Relaxed structures from a DFT study of these cases:
- the etch step (*Ge)(*Si)GeCl2 + Cl2(g) → (*Ge)GeCl3 + *SiCl (Cl2 breaking the Ge-Si back bond; once the site has reacted with 1 Cl2) on Si0.5Ge0.5(100)-(2×1), with one Cl on each dimer atom
- the etch step Cl2(g) → Cl (on the site's neighbour Ge and the site's own Ge) + Cl (on the site's own Ge), with the surface's Ge-Ge parted (the first reaction of Cl2 near the Ge-Si back bond of (*Ge)(*Si)GeCl2; once the site has reacted with 1 Cl2) on Si0.5Ge0.5(100)-(2×1), with one Cl on each dimer atom

They can include metastable forms, forms that only their symmetry keeps from distorting, and reference structures, such as a clean host or a free molecule. Many lattices were held, and may come from another functional. Learned potentials proposed many of the starting structures, and made any amorphous part.

A slab (10 Cl, 28 Ge, 16 H and 28 Si atoms), relaxed in r2SCAN+rVV10 with the first 32 atoms held:
82
Lattice="11.0667 0 0 0 11.0667 0 0 0 25" pbc="T T F"
H 3.596 0.844 6.008
H 9.13 0.837 6.005
H 4.705 1.918 6.013
H 10.255 1.961 6.027
H 0.814 3.578 6.035
H 6.37 3.603 6.013
H 1.926 4.693 6.019
H 7.489 4.716 6.039
H 9.122 6.337 6.039
H 3.593 6.367 6
H 4.722 7.495 6.027
H 10.248 7.492 6.04
H 0.82 9.111 6.042
H 6.348 9.117 6.04
H 1.931 10.231 6.012
H 7.464 10.232 6.009
Ge 2.767 0 6.954
Ge 8.3 0 6.954
Si 0 2.767 6.954
Ge 5.533 2.767 6.954
Ge 2.767 5.533 6.954
Si 8.3 5.533 6.954
Si 0 8.3 6.954
Si 5.533 8.3 6.954
Si 1.383 1.383 8.337
Ge 6.917 1.383 8.337
Si 4.15 4.15 8.337
Ge 9.683 4.15 8.337
Si 1.383 6.917 8.337
Si 6.917 6.917 8.337
Ge 4.15 9.683 8.337
Ge 9.683 9.683 8.337
Si 2.721 2.803 9.693
Si 0.056 5.505 9.721
Ge 5.532 5.537 9.716
Ge 2.745 8.279 9.74
Si 8.283 8.282 9.661
Si 5.517 11.066 9.701
Ge 0.012 0.05 9.763
Ge 8.331 2.748 9.783
Ge 4.097 1.377 11.046
Ge 9.674 6.902 11.017
Si 6.934 4.171 11.06
Si 1.409 9.709 11.077
Ge 6.906 9.662 11.056
Si 9.738 1.423 11.217
Si 1.367 4.114 11.176
Ge 4.137 6.907 11.212
Ge 5.49 2.849 12.388
Si 8.306 5.501 12.383
Ge 11.008 8.411 12.4
Ge 8.252 0.044 12.495
Si 5.614 8.272 12.525
Si 2.801 10.973 12.454
Si 0.08 2.701 12.647
Ge 2.68 5.543 12.668
Si 6.933 6.785 13.794
Si 4.327 9.734 13.809
Si 9.561 9.673 13.826
Si 1.456 1.136 13.942
Ge 6.846 1.482 13.867
Ge 9.7 4.231 13.915
Ge 4.152 4.11 14.024
Ge 1.222 7.096 13.98
Si 5.137 0.454 15.134
Ge 7.757 3.353 15.135
Si 6.038 5.079 15.144
Ge 8.682 7.789 15.055
Ge 3.299 2.112 15.178
Si 10.486 6.114 15.202
Ge 2.84 8.515 15.217
Si 10.959 10.885 15.226
Cl 10.222 1.382 16.303
Cl 3.367 6.928 16.569
Cl 11.043 9.391 16.682
Cl 2.834 10.174 16.705
Cl 5.943 0.067 16.971
Cl 7.924 8.289 17.023
Cl 5.941 5.485 17.142
Cl 10.878 5.625 17.146
Cl 2.807 2.633 17.226
Cl 7.945 3.033 17.281

A slab (10 Cl, 28 Ge, 16 H and 28 Si atoms), relaxed in r2SCAN+rVV10 with the first 32 atoms held:
82
Lattice="11.0667 0 0 0 11.0667 0 0 0 25" pbc="T T F"
H 3.596 0.844 6.008
H 9.13 0.837 6.005
H 4.705 1.918 6.013
H 10.255 1.961 6.027
H 0.814 3.578 6.035
H 6.37 3.603 6.013
H 1.926 4.693 6.019
H 7.489 4.716 6.039
H 9.122 6.337 6.039
H 3.593 6.367 6
H 4.722 7.495 6.027
H 10.248 7.492 6.04
H 0.82 9.111 6.042
H 6.348 9.117 6.04
H 1.931 10.231 6.012
H 7.464 10.232 6.009
Ge 2.767 0 6.954
Ge 8.3 0 6.954
Si 0 2.767 6.954
Ge 5.533 2.767 6.954
Ge 2.767 5.533 6.954
Si 8.3 5.533 6.954
Si 0 8.3 6.954
Si 5.533 8.3 6.954
Si 1.383 1.383 8.337
Ge 6.917 1.383 8.337
Si 4.15 4.15 8.337
Ge 9.683 4.15 8.337
Si 1.383 6.917 8.337
Si 6.917 6.917 8.337
Ge 4.15 9.683 8.337
Ge 9.683 9.683 8.337
Si 2.73 2.791 9.661
Si 0.032 5.537 9.69
Ge 5.534 5.539 9.727
Ge 2.758 8.281 9.734
Si 8.281 8.289 9.708
Si 5.541 11.043 9.71
Ge 11.06 0.041 9.767
Ge 8.321 2.752 9.781
Ge 4.108 1.361 11.006
Si 1.342 4.127 11.052
Si 6.944 4.18 11.077
Ge 9.701 6.912 11.072
Si 1.405 9.694 11.065
Si 9.69 1.399 11.217
Ge 4.17 6.946 11.221
Ge 6.891 9.658 11.154
Ge 5.565 2.74 12.361
Si 8.251 5.571 12.421
Si 2.723 11.046 12.405
Si 11.062 2.824 12.503
Ge 2.718 5.45 12.511
Ge 0.112 8.312 12.484
Ge 8.32 11.04 12.623
Si 5.528 8.339 12.674
Si 1.399 1.395 13.73
Ge 4.206 4.09 13.845
Ge 9.635 4.243 13.875
Si 6.935 6.863 13.933
Si 9.774 9.607 13.902
Si 4.087 9.839 13.91
Ge 6.842 1.414 13.981
Ge 1.427 6.855 14.024
Si 0.041 0.056 15.07
Ge 3.202 2.249 15.076
Si 5.965 5.051 15.112
Ge 8.846 7.764 15.141
Si 4.964 0.541 15.181
Ge 7.719 3.373 15.162
Si 10.575 5.997 15.204
Ge 3.08 8.181 15.392
Cl 5.245 8.051 16.065
Cl 9.876 1.186 16.231
Cl 1.299 10.281 16.464
Cl 5.294 5.101 17.049
Cl 2.487 2.744 17.061
Cl 10.858 5.373 17.123
Cl 5.367 0.192 17.153
Cl 8.431 8.353 17.189
Cl 7.962 3.212 17.323
Cl 2.435 7.623 17.403

A slab (12 Cl, 28 Ge, 16 H and 28 Si atoms), relaxed in r2SCAN+rVV10 with the first 32 atoms held:
84
Lattice="11.0667 0 0 0 11.0667 0 0 0 25" pbc="T T F"
H 3.596 0.844 6.008
H 9.13 0.837 6.005
H 4.705 1.918 6.013
H 10.255 1.961 6.027
H 0.814 3.578 6.035
H 6.37 3.603 6.013
H 1.926 4.693 6.019
H 7.489 4.716 6.039
H 9.122 6.337 6.039
H 3.593 6.367 6
H 4.722 7.495 6.027
H 10.248 7.492 6.04
H 0.82 9.111 6.042
H 6.348 9.117 6.04
H 1.931 10.231 6.012
H 7.464 10.232 6.009
Ge 2.767 0 6.954
Ge 8.3 0 6.954
Si 0 2.767 6.954
Ge 5.533 2.767 6.954
Ge 2.767 5.533 6.954
Si 8.3 5.533 6.954
Si 0 8.3 6.954
Si 5.533 8.3 6.954
Si 1.383 1.383 8.337
Ge 6.917 1.383 8.337
Si 4.15 4.15 8.337
Ge 9.683 4.15 8.337
Si 1.383 6.917 8.337
Si 6.917 6.917 8.337
Ge 4.15 9.683 8.337
Ge 9.683 9.683 8.337
Si 2.722 2.804 9.694
Si 0.056 5.533 9.702
Ge 5.496 5.548 9.72
Ge 2.739 8.275 9.745
Si 8.334 8.266 9.67
Si 5.54 11.062 9.696
Ge 0.003 0.024 9.775
Ge 8.317 2.747 9.78
Ge 4.078 1.332 11.034
Si 6.884 4.156 11.037
Ge 7.004 9.701 11.024
Si 1.378 4.193 11.13
Ge 9.723 6.895 11.082
Si 1.368 9.644 11.11
Si 9.725 1.415 11.204
Ge 4.116 6.929 11.248
Si 8.238 5.513 12.334
Ge 5.471 2.791 12.377
Si 5.659 8.355 12.414
Si 2.71 10.969 12.441
Si 0.029 2.827 12.503
Ge 8.348 0.003 12.59
Ge 0.06 8.299 12.598
Ge 2.66 5.538 12.751
Si 6.937 6.875 13.73
Si 4.345 9.774 13.708
Si 1.412 1.384 13.751
Ge 9.546 4.16 13.816
Ge 6.823 1.429 13.874
Ge 4.171 4.103 14.005
Si 9.728 9.65 13.962
Ge 1.167 6.839 14.339
Cl 4.072 8.172 15.035
Si 0.107 0.031 15.115
Si 5.045 0.453 15.08
Ge 3.265 2.127 15.131
Ge 7.631 3.328 15.122
Si 6.017 5.166 15.066
Ge 8.666 7.81 15.101
Si 10.211 5.906 15.251
Cl 1.697 10.218 16.097
Cl 10.114 1.092 16.49
Ge 1.835 7.335 16.793
Cl 5.677 5.727 16.993
Cl 7.854 8.447 17
Cl 5.428 10.908 16.979
Cl 10.037 5.003 17.08
Cl 2.248 5.236 17.148
Cl 2.758 2.204 17.235
Cl 7.544 2.798 17.233
Cl 0.008 7.941 17.803
Cl 3.283 8.229 18.132

A slab (12 Cl, 28 Ge, 16 H and 28 Si atoms), relaxed in r2SCAN+rVV10 with the first 32 atoms held:
84
Lattice="11.0667 0 0 0 11.0667 0 0 0 27.5" pbc="T T F"
H 3.596 0.844 6.008
H 9.13 0.837 6.005
H 4.705 1.918 6.013
H 10.255 1.961 6.027
H 0.814 3.578 6.035
H 6.37 3.603 6.013
H 1.926 4.693 6.019
H 7.489 4.716 6.039
H 9.122 6.337 6.039
H 3.593 6.367 6
H 4.722 7.495 6.027
H 10.248 7.492 6.04
H 0.82 9.111 6.042
H 6.348 9.117 6.04
H 1.931 10.231 6.012
H 7.464 10.232 6.009
Ge 2.767 0 6.954
Ge 8.3 0 6.954
Si 0 2.767 6.954
Ge 5.533 2.767 6.954
Ge 2.767 5.533 6.954
Si 8.3 5.533 6.954
Si 0 8.3 6.954
Si 5.533 8.3 6.954
Si 1.383 1.383 8.337
Ge 6.917 1.383 8.337
Si 4.15 4.15 8.337
Ge 9.683 4.15 8.337
Si 1.383 6.917 8.337
Si 6.917 6.917 8.337
Ge 4.15 9.683 8.337
Ge 9.683 9.683 8.337
Si 2.717 2.82 9.677
Si 0.053 5.51 9.73
Ge 5.53 5.536 9.718
Ge 2.744 8.277 9.74
Si 8.291 8.277 9.669
Si 5.524 11.056 9.696
Ge 0.008 0.044 9.759
Ge 8.335 2.746 9.781
Ge 4.106 1.402 10.994
Si 6.941 4.174 11.054
Ge 9.682 6.907 11.051
Ge 6.9 9.641 11.062
Si 1.397 9.7 11.075
Si 9.738 1.415 11.213
Si 1.367 4.116 11.179
Ge 4.136 6.908 11.215
Ge 5.505 2.832 12.365
Si 8.291 5.501 12.399
Si 2.79 11.03 12.375
Ge 8.259 0.021 12.486
Si 5.606 8.256 12.547
Ge 11.036 8.399 12.457
Si 0.082 2.693 12.64
Ge 2.694 5.532 12.675
Si 4.305 9.821 13.7
Ge 6.865 1.473 13.848
Si 6.909 6.755 13.846
Si 1.458 1.126 13.921
Ge 9.712 4.225 13.899
Si 9.551 9.668 13.853
Ge 4.169 4.075 13.998
Ge 1.265 7.068 14.047
Si 5.144 0.457 15.1
Ge 7.797 3.315 15.132
Ge 8.676 7.766 15.07
Ge 2.88 8.629 15.139
Ge 3.298 2.098 15.165
Si 6.04 4.997 15.175
Si 10.483 6.093 15.213
Si 10.982 10.86 15.236
Cl 4.112 7.254 16.24
Cl 10.393 1.373 16.374
Cl 11.029 9.323 16.661
Cl 2.787 10.19 16.715
Cl 5.951 11.017 16.906
Cl 7.921 8.145 17.068
Cl 2.803 2.655 17.2
Cl 5.837 5.171 17.21
Cl 10.804 5.559 17.155
Cl 8.012 2.923 17.261
Cl 2.617 6.685 18.813
Cl 1.47 6.182 20.372

A slab (12 Cl, 28 Ge, 16 H and 28 Si atoms), relaxed in r2SCAN+rVV10 with the first 32 atoms held:
84
Lattice="11.0667 0 0 0 11.0667 0 0 0 27.5" pbc="T T F"
H 3.596 0.844 6.008
H 9.13 0.837 6.005
H 4.705 1.918 6.013
H 10.255 1.961 6.027
H 0.814 3.578 6.035
H 6.37 3.603 6.013
H 1.926 4.693 6.019
H 7.489 4.716 6.039
H 9.122 6.337 6.039
H 3.593 6.367 6
H 4.722 7.495 6.027
H 10.248 7.492 6.04
H 0.82 9.111 6.042
H 6.348 9.117 6.04
H 1.931 10.231 6.012
H 7.464 10.232 6.009
Ge 2.767 0 6.954
Ge 8.3 0 6.954
Si 0 2.767 6.954
Ge 5.533 2.767 6.954
Ge 2.767 5.533 6.954
Si 8.3 5.533 6.954
Si 0 8.3 6.954
Si 5.533 8.3 6.954
Si 1.383 1.383 8.337
Ge 6.917 1.383 8.337
Si 4.15 4.15 8.337
Ge 9.683 4.15 8.337
Si 1.383 6.917 8.337
Si 6.917 6.917 8.337
Ge 4.15 9.683 8.337
Ge 9.683 9.683 8.337
Si 2.748 2.737 9.652
Si 0.032 5.519 9.69
Ge 5.525 5.573 9.72
Ge 2.758 8.295 9.745
Si 8.255 8.3 9.708
Si 5.523 11.04 9.712
Ge 0.021 0.045 9.771
Ge 8.332 2.758 9.779
Si 1.32 4.022 10.999
Si 6.96 4.228 11.034
Ge 9.703 6.934 11.043
Ge 4.113 1.329 11.064
Si 1.467 9.749 11.103
Si 9.703 1.388 11.204
Ge 4.161 6.97 11.245
Ge 6.817 9.635 11.165
Ge 5.57 2.816 12.297
Ge 2.703 5.363 12.359
Si 8.263 5.602 12.405
Ge 0.06 8.414 12.427
Ge 8.258 11.058 12.529
Si 0.026 2.739 12.554
Si 2.792 11.005 12.579
Si 5.483 8.36 12.797
Ge 1.233 6.689 13.728
Ge 4.195 4.116 13.8
Ge 9.632 4.217 13.825
Si 9.648 9.652 13.835
Si 1.421 1.316 13.894
Ge 6.879 1.506 13.853
Si 6.944 6.879 13.94
Si 4.182 9.873 14.217
Ge 3.248 2.319 15.123
Ge 7.743 3.412 15.117
Si 5.961 5.084 15.081
Si 10.527 5.984 15.124
Cl 2.967 6.873 15.134
Ge 8.854 7.767 15.125
Si 11.058 10.952 15.123
Si 5.129 0.74 15.22
Cl 0.811 9.303 16.084
Cl 10.13 0.999 16.546
Ge 3.627 9.151 16.577
Cl 5.745 8.695 16.843
Cl 6.106 0.857 17.023
Cl 2.6 3.163 17.006
Cl 5.421 5.374 17.022
Cl 0.082 5.595 17.013
Cl 8.266 3.45 17.228
Cl 8.754 8.254 17.235
Cl 3.116 11.03 17.586
Cl 2.838 7.844 18.128

A slab (12 Cl, 28 Ge, 16 H and 28 Si atoms), relaxed in r2SCAN+rVV10 with the first 32 atoms held:
84
Lattice="11.0667 0 0 0 11.0667 0 0 0 27.5" pbc="T T F"
H 3.596 0.844 6.008
H 9.13 0.837 6.005
H 4.705 1.918 6.013
H 10.255 1.961 6.027
H 0.814 3.578 6.035
H 6.37 3.603 6.013
H 1.926 4.693 6.019
H 7.489 4.716 6.039
H 9.122 6.337 6.039
H 3.593 6.367 6
H 4.722 7.495 6.027
H 10.248 7.492 6.04
H 0.82 9.111 6.042
H 6.348 9.117 6.04
H 1.931 10.231 6.012
H 7.464 10.232 6.009
Ge 2.767 0 6.954
Ge 8.3 0 6.954
Si 0 2.767 6.954
Ge 5.533 2.767 6.954
Ge 2.767 5.533 6.954
Si 8.3 5.533 6.954
Si 0 8.3 6.954
Si 5.533 8.3 6.954
Si 1.383 1.383 8.337
Ge 6.917 1.383 8.337
Si 4.15 4.15 8.337
Ge 9.683 4.15 8.337
Si 1.383 6.917 8.337
Si 6.917 6.917 8.337
Ge 4.15 9.683 8.337
Ge 9.683 9.683 8.337
Si 2.731 2.79 9.66
Si 0.032 5.536 9.689
Ge 5.533 5.54 9.722
Ge 2.758 8.282 9.735
Si 8.281 8.289 9.706
Si 5.542 11.042 9.708
Ge 11.062 0.041 9.765
Ge 8.32 2.753 9.781
Ge 4.11 1.36 11.003
Si 1.344 4.126 11.05
Si 6.94 4.182 11.072
Ge 9.698 6.91 11.068
Si 1.406 9.694 11.064
Si 9.693 1.399 11.212
Ge 4.171 6.944 11.219
Ge 6.891 9.654 11.152
Ge 5.563 2.744 12.356
Si 8.245 5.573 12.416
Si 2.727 11.046 12.403
Si 11.065 2.821 12.498
Ge 2.719 5.45 12.511
Ge 0.108 8.31 12.477
Ge 8.322 11.04 12.612
Si 5.528 8.336 12.674
Si 1.404 1.395 13.728
Ge 4.206 4.091 13.849
Ge 9.634 4.243 13.86
Si 6.934 6.862 13.935
Si 9.773 9.606 13.893
Si 4.093 9.84 13.908
Ge 6.845 1.416 13.962
Ge 1.422 6.855 14.018
Si 0.049 0.046 15.06
Ge 3.209 2.243 15.078
Si 5.97 5.046 15.115
Ge 8.847 7.765 15.135
Si 4.979 0.543 15.172
Ge 7.727 3.366 15.153
Si 10.571 5.993 15.194
Ge 3.074 8.186 15.389
Cl 5.218 8.055 16.1
Cl 9.891 1.167 16.237
Cl 1.318 10.266 16.446
Cl 5.436 0.223 17.133
Cl 2.502 2.71 17.072
Cl 5.305 5.089 17.053
Cl 10.841 5.346 17.107
Cl 8.435 8.357 17.181
Cl 7.976 3.201 17.312
Cl 2.384 7.55 17.383
Cl 3.13 9.749 19.36
Cl 3.609 0.299 20.438

A slab (12 Cl, 28 Ge, 16 H and 28 Si atoms), relaxed in r2SCAN+rVV10 with the first 32 atoms held:
84
Lattice="11.0667 0 0 0 11.0667 0 0 0 27.5" pbc="T T F"
H 3.596 0.844 6.008
H 9.13 0.837 6.005
H 4.705 1.918 6.013
H 10.255 1.961 6.027
H 0.814 3.578 6.035
H 6.37 3.603 6.013
H 1.926 4.693 6.019
H 7.489 4.716 6.039
H 9.122 6.337 6.039
H 3.593 6.367 6
H 4.722 7.495 6.027
H 10.248 7.492 6.04
H 0.82 9.111 6.042
H 6.348 9.117 6.04
H 1.931 10.231 6.012
H 7.464 10.232 6.009
Ge 2.767 0 6.954
Ge 8.3 0 6.954
Si 0 2.767 6.954
Ge 5.533 2.767 6.954
Ge 2.767 5.533 6.954
Si 8.3 5.533 6.954
Si 0 8.3 6.954
Si 5.533 8.3 6.954
Si 1.383 1.383 8.337
Ge 6.917 1.383 8.337
Si 4.15 4.15 8.337
Ge 9.683 4.15 8.337
Si 1.383 6.917 8.337
Si 6.917 6.917 8.337
Ge 4.15 9.683 8.337
Ge 9.683 9.683 8.337
Si 2.73 2.79 9.662
Si 0.034 5.536 9.689
Ge 5.535 5.537 9.724
Ge 2.759 8.281 9.735
Si 8.282 8.289 9.706
Si 5.54 11.043 9.705
Ge 11.062 0.041 9.766
Ge 8.32 2.753 9.78
Ge 4.109 1.358 11.005
Si 1.345 4.128 11.055
Si 6.942 4.179 11.076
Ge 9.702 6.91 11.068
Si 1.406 9.695 11.062
Ge 6.887 9.655 11.144
Si 9.692 1.4 11.214
Ge 4.171 6.942 11.219
Ge 5.564 2.737 12.361
Si 8.252 5.57 12.418
Si 2.727 11.042 12.405
Si 11.065 2.822 12.502
Ge 2.718 5.452 12.516
Ge 0.112 8.311 12.478
Ge 8.311 11.041 12.605
Si 5.53 8.335 12.668
Si 1.398 1.388 13.73
Ge 4.204 4.086 13.848
Ge 9.639 4.243 13.871
Si 6.933 6.858 13.93
Si 9.755 9.604 13.877
Si 4.092 9.833 13.908
Ge 6.844 1.413 13.976
Ge 1.43 6.864 14.027
Si 0.023 0.042 15.044
Ge 3.209 2.234 15.073
Si 5.969 5.043 15.11
Ge 8.844 7.763 15.129
Si 4.975 0.531 15.179
Ge 7.727 3.368 15.16
Si 10.577 6.003 15.195
Ge 3.092 8.183 15.408
Cl 5.272 8.05 16.052
Cl 9.891 1.176 16.237
Cl 1.261 10.198 16.412
Cl 5.298 5.097 17.047
Cl 5.39 0.188 17.147
Cl 2.497 2.74 17.069
Cl 10.874 5.398 17.118
Cl 8.45 8.366 17.176
Cl 7.978 3.212 17.32
Cl 2.496 7.641 17.438
Cl 2.424 0.583 19.379
Cl 2.186 10.221 20.753

A slab (12 Cl, 28 Ge, 16 H and 28 Si atoms), relaxed in r2SCAN+rVV10 with the first 32 atoms held:
84
Lattice="11.0667 0 0 0 11.0667 0 0 0 27.5" pbc="T T F"
H 3.596 0.844 6.008
H 9.13 0.837 6.005
H 4.705 1.918 6.013
H 10.255 1.961 6.027
H 0.814 3.578 6.035
H 6.37 3.603 6.013
H 1.926 4.693 6.019
H 7.489 4.716 6.039
H 9.122 6.337 6.039
H 3.593 6.367 6
H 4.722 7.495 6.027
H 10.248 7.492 6.04
H 0.82 9.111 6.042
H 6.348 9.117 6.04
H 1.931 10.231 6.012
H 7.464 10.232 6.009
Ge 2.767 0 6.954
Ge 8.3 0 6.954
Si 0 2.767 6.954
Ge 5.533 2.767 6.954
Ge 2.767 5.533 6.954
Si 8.3 5.533 6.954
Si 0 8.3 6.954
Si 5.533 8.3 6.954
Si 1.383 1.383 8.337
Ge 6.917 1.383 8.337
Si 4.15 4.15 8.337
Ge 9.683 4.15 8.337
Si 1.383 6.917 8.337
Si 6.917 6.917 8.337
Ge 4.15 9.683 8.337
Ge 9.683 9.683 8.337
Si 2.717 2.817 9.678
Si 0.054 5.508 9.73
Ge 5.532 5.536 9.718
Ge 2.743 8.277 9.741
Si 8.293 8.274 9.667
Si 5.523 11.058 9.697
Ge 0.009 0.046 9.759
Ge 8.334 2.747 9.782
Ge 4.102 1.398 11.002
Ge 9.68 6.902 11.048
Si 6.939 4.173 11.057
Ge 6.902 9.64 11.059
Si 1.396 9.7 11.076
Si 9.738 1.416 11.213
Si 1.368 4.115 11.179
Ge 4.136 6.905 11.215
Ge 5.499 2.837 12.368
Si 8.294 5.499 12.402
Si 2.791 11.019 12.385
Ge 8.259 0.02 12.484
Si 5.609 8.256 12.542
Ge 11.027 8.402 12.451
Si 0.083 2.694 12.643
Ge 2.696 5.531 12.677
Si 4.308 9.804 13.712
Ge 6.861 1.47 13.84
Si 6.914 6.76 13.842
Si 1.462 1.128 13.923
Ge 9.712 4.223 13.909
Si 9.551 9.672 13.857
Ge 4.168 4.08 14.012
Ge 1.259 7.073 14.032
Si 5.146 0.451 15.098
Ge 7.79 3.308 15.128
Ge 8.677 7.769 15.075
Ge 2.874 8.612 15.15
Ge 3.302 2.094 15.172
Si 6.048 5.006 15.174
Si 10.487 6.096 15.212
Si 10.985 10.867 15.237
Cl 4.004 7.199 16.304
Cl 10.395 1.374 16.383
Cl 11.032 9.325 16.657
Cl 2.788 10.198 16.708
Cl 5.958 10.997 16.898
Cl 7.933 8.148 17.078
Cl 2.808 2.637 17.212
Cl 5.883 5.21 17.208
Cl 10.839 5.573 17.153
Cl 7.979 2.887 17.254
Cl 2.791 5.994 18.942
Cl 1.844 4.851 20.271

A slab (12 Cl, 28 Ge, 16 H and 28 Si atoms), relaxed in r2SCAN+rVV10 with the first 32 atoms held:
84
Lattice="11.0667 0 0 0 11.0667 0 0 0 27.5" pbc="T T F"
H 3.596 0.844 6.008
H 9.13 0.837 6.005
H 4.705 1.918 6.013
H 10.255 1.961 6.027
H 0.814 3.578 6.035
H 6.37 3.603 6.013
H 1.926 4.693 6.019
H 7.489 4.716 6.039
H 9.122 6.337 6.039
H 3.593 6.367 6
H 4.722 7.495 6.027
H 10.248 7.492 6.04
H 0.82 9.111 6.042
H 6.348 9.117 6.04
H 1.931 10.231 6.012
H 7.464 10.232 6.009
Ge 2.767 0 6.954
Ge 8.3 0 6.954
Si 0 2.767 6.954
Ge 5.533 2.767 6.954
Ge 2.767 5.533 6.954
Si 8.3 5.533 6.954
Si 0 8.3 6.954
Si 5.533 8.3 6.954
Si 1.383 1.383 8.337
Ge 6.917 1.383 8.337
Si 4.15 4.15 8.337
Ge 9.683 4.15 8.337
Si 1.383 6.917 8.337
Si 6.917 6.917 8.337
Ge 4.15 9.683 8.337
Ge 9.683 9.683 8.337
Si 2.716 2.817 9.679
Si 0.053 5.508 9.729
Ge 5.531 5.537 9.718
Ge 2.744 8.276 9.741
Si 8.29 8.276 9.667
Si 5.522 11.059 9.698
Ge 0.01 0.046 9.759
Ge 8.334 2.747 9.783
Ge 4.102 1.397 11.005
Ge 9.677 6.904 11.045
Si 6.939 4.174 11.057
Ge 6.903 9.644 11.059
Si 1.398 9.701 11.074
Si 9.74 1.418 11.214
Si 1.367 4.116 11.178
Ge 4.139 6.908 11.214
Ge 5.497 2.839 12.37
Si 8.294 5.501 12.401
Ge 11.023 8.406 12.442
Si 2.792 11.017 12.39
Ge 8.259 0.024 12.485
Si 5.61 8.259 12.543
Si 0.082 2.697 12.643
Ge 2.694 5.535 12.673
Si 4.309 9.8 13.722
Ge 6.861 1.474 13.842
Si 6.914 6.765 13.842
Si 1.463 1.132 13.924
Ge 9.711 4.228 13.91
Si 9.553 9.673 13.853
Ge 4.165 4.085 14.011
Ge 1.253 7.077 14.022
Si 5.147 0.452 15.102
Ge 7.787 3.317 15.128
Ge 8.678 7.774 15.074
Ge 3.303 2.1 15.173
Si 6.044 5.014 15.174
Si 10.489 6.101 15.212
Ge 2.865 8.609 15.155
Si 10.986 10.869 15.233
Cl 3.952 7.177 16.325
Cl 10.374 1.374 16.371
Cl 11.032 9.332 16.66
Cl 2.791 10.206 16.706
Cl 5.959 11.011 16.906
Cl 7.93 8.156 17.075
Cl 2.804 2.648 17.21
Cl 5.878 5.22 17.206
Cl 10.856 5.585 17.152
Cl 7.985 2.908 17.255
Cl 2.757 6.076 19.024
Cl 1.774 5.022 20.401

A slab (12 Cl, 28 Ge, 16 H and 28 Si atoms), relaxed in r2SCAN+rVV10 with the first 32 atoms held:
84
Lattice="11.0667 0 0 0 11.0667 0 0 0 25" pbc="T T F"
H 3.596 0.844 6.008
H 9.13 0.837 6.005
H 4.705 1.918 6.013
H 10.255 1.961 6.027
H 0.814 3.578 6.035
H 6.37 3.603 6.013
H 1.926 4.693 6.019
H 7.489 4.716 6.039
H 9.122 6.337 6.039
H 3.593 6.367 6
H 4.722 7.495 6.027
H 10.248 7.492 6.04
H 0.82 9.111 6.042
H 6.348 9.117 6.04
H 1.931 10.231 6.012
H 7.464 10.232 6.009
Ge 2.767 0 6.954
Ge 8.3 0 6.954
Si 0 2.767 6.954
Ge 5.533 2.767 6.954
Ge 2.767 5.533 6.954
Si 8.3 5.533 6.954
Si 0 8.3 6.954
Si 5.533 8.3 6.954
Si 1.383 1.383 8.337
Ge 6.917 1.383 8.337
Si 4.15 4.15 8.337
Ge 9.683 4.15 8.337
Si 1.383 6.917 8.337
Si 6.917 6.917 8.337
Ge 4.15 9.683 8.337
Ge 9.683 9.683 8.337
Si 2.722 2.804 9.694
Si 0.056 5.534 9.702
Ge 5.495 5.547 9.721
Ge 2.738 8.275 9.745
Si 8.333 8.267 9.67
Si 5.54 11.063 9.696
Ge 0.003 0.024 9.775
Ge 8.316 2.746 9.78
Ge 4.076 1.331 11.033
Si 6.883 4.156 11.037
Ge 7.004 9.702 11.023
Si 1.377 4.194 11.13
Ge 9.721 6.895 11.081
Si 1.366 9.644 11.11
Si 9.725 1.415 11.204
Ge 4.114 6.929 11.247
Si 8.237 5.512 12.334
Ge 5.469 2.791 12.375
Si 5.659 8.355 12.413
Si 2.708 10.97 12.441
Si 0.029 2.828 12.503
Ge 8.347 0.003 12.591
Ge 0.056 8.3 12.596
Ge 2.659 5.538 12.749
Si 6.936 6.874 13.73
Si 4.342 9.773 13.707
Si 1.411 1.385 13.751
Ge 9.543 4.157 13.817
Ge 6.819 1.427 13.872
Ge 4.171 4.103 14.003
Si 9.725 9.649 13.964
Ge 1.161 6.838 14.334
Cl 4.067 8.166 15.027
Si 0.106 0.032 15.115
Si 5.043 0.452 15.078
Ge 3.265 2.129 15.13
Ge 7.627 3.326 15.12
Si 6.015 5.165 15.064
Ge 8.664 7.807 15.102
Si 10.208 5.904 15.251
Cl 1.699 10.22 16.094
Cl 10.116 1.094 16.493
Ge 1.832 7.337 16.781
Cl 5.672 5.721 16.992
Cl 7.85 8.436 17.003
Cl 5.43 10.904 16.975
Cl 10.033 5.004 17.081
Cl 2.247 5.238 17.136
Cl 2.762 2.207 17.235
Cl 7.543 2.794 17.231
Cl 0.005 7.943 17.791
Cl 3.279 8.227 18.126
